Relaxed structures: Im-3m Ta(110) on R-3m La2GeI2(0001)

7 cells of Ta(110) on 3 of La2GeI2(0001), with [1-10] along [1-210]; the film is strained by +0.9% and −3.9% in the plane and +1.5% along its normal. The learned potential PET-MAD placed the film on the substrate, for up to three pairs of terminations. DFT then relaxed up to 6 Å on each side of the interface, with the rest of the substrate held and the rest of the film rigid, and the same atoms of each slab alone.

The interface (Ge9I18La18Ta35), relaxed in r2SCAN+rVV10:
80
Lattice="4.4771 0 0 -2.2386 11.6319 0 0 0 56" pbc="T T F"
I -0.001 0.007 7.342
I 2.238 3.884 7.342
I -0.001 7.761 7.342
La 2.237 1.294 9.417
La -0.002 5.171 9.417
La 2.237 9.048 9.417
Ge -0.001 2.588 11.087
Ge 2.237 6.465 11.087
Ge -0.001 10.343 11.087
La 0 0 12.776
La 2.239 3.877 12.776
La 0 7.755 12.776
I 2.239 1.292 14.838
I 0 5.17 14.838
I 2.239 9.047 14.838
I 0 2.585 18.179
I 2.239 6.462 18.179
I 0 10.339 18.179
La 0 0 20.241
La 2.239 3.877 20.241
La 0 7.755 20.241
Ge 2.239 1.292 21.916
Ge 0 5.17 21.916
Ge 2.239 9.047 21.916
La 0 2.585 23.591
La 2.239 6.462 23.591
La 0 10.339 23.591
I 0 0 25.654
I 2.239 3.877 25.654
I 0 7.755 25.654
I 2.239 1.292 28.994
I 0 5.17 28.994
I 2.239 9.047 28.994
La 0 2.585 31.056
La 2.239 6.462 31.056
La 0 10.339 31.056
Ge 0.001 7.745 32.73
Ge -0.004 0.032 32.769
Ge 2.237 3.864 32.761
La 0.001 5.163 34.348
La 2.24 9.045 34.318
La 2.236 1.302 34.386
I 2.237 6.465 36.407
I 0.006 10.294 36.417
I -0.001 2.611 36.802
Ta 2.214 5.911 39.329
Ta -0.027 10.886 39.334
Ta -0.02 0.872 39.433
Ta 2.213 2.57 39.37
Ta -0.031 4.285 39.42
Ta -0.022 7.551 39.518
Ta 2.207 9.234 39.493
Ta 2.214 0.929 41.681
Ta -0.024 2.578 41.696
Ta 2.213 4.226 41.672
Ta -0.024 5.897 41.731
Ta 2.218 7.549 41.718
Ta -0.029 9.243 41.72
Ta 2.214 10.88 41.726
Ta -0.023 0.915 44.071
Ta 2.216 2.577 44.071
Ta -0.023 4.238 44.071
Ta 2.216 5.9 44.071
Ta -0.023 7.562 44.071
Ta 2.216 9.223 44.071
Ta -0.023 10.885 44.071
Ta 2.217 0.914 46.46
Ta -0.021 2.576 46.46
Ta 2.217 4.238 46.46
Ta -0.021 5.9 46.46
Ta 2.217 7.561 46.46
Ta -0.021 9.223 46.46
Ta 2.217 10.885 46.46
Ta -0.017 0.914 48.697
Ta 2.221 2.576 48.697
Ta -0.017 4.238 48.697
Ta 2.221 5.9 48.697
Ta -0.017 7.561 48.697
Ta 2.221 9.223 48.697
Ta -0.017 10.885 48.697

The strained slab of Im-3m Ta(110) alone (Ta35), relaxed in r2SCAN+rVV10:
35
Lattice="4.4771 0 0 -2.2386 11.6319 0 0 0 22.4" pbc="T T F"
Ta -0.025 0.89 6.597
Ta 2.213 2.552 6.597
Ta -0.025 4.213 6.597
Ta 2.214 5.875 6.597
Ta -0.025 7.537 6.597
Ta 2.213 9.198 6.597
Ta -0.025 10.86 6.597
Ta 2.213 0.89 8.857
Ta -0.026 2.552 8.857
Ta 2.213 4.214 8.857
Ta -0.026 5.875 8.856
Ta 2.213 7.537 8.857
Ta -0.026 9.199 8.857
Ta 2.213 10.861 8.856
Ta -0.027 0.89 11.201
Ta 2.212 2.552 11.201
Ta -0.027 4.214 11.201
Ta 2.212 5.875 11.201
Ta -0.027 7.537 11.201
Ta 2.212 9.199 11.201
Ta -0.027 10.861 11.201
Ta 2.213 0.89 13.59
Ta -0.025 2.552 13.59
Ta 2.213 4.213 13.59
Ta -0.025 5.875 13.59
Ta 2.213 7.537 13.59
Ta -0.025 9.198 13.59
Ta 2.213 10.86 13.59
Ta -0.021 0.89 15.828
Ta 2.217 2.552 15.828
Ta -0.021 4.213 15.828
Ta 2.217 5.875 15.828
Ta -0.021 7.537 15.828
Ta 2.217 9.198 15.828
Ta -0.021 10.86 15.828
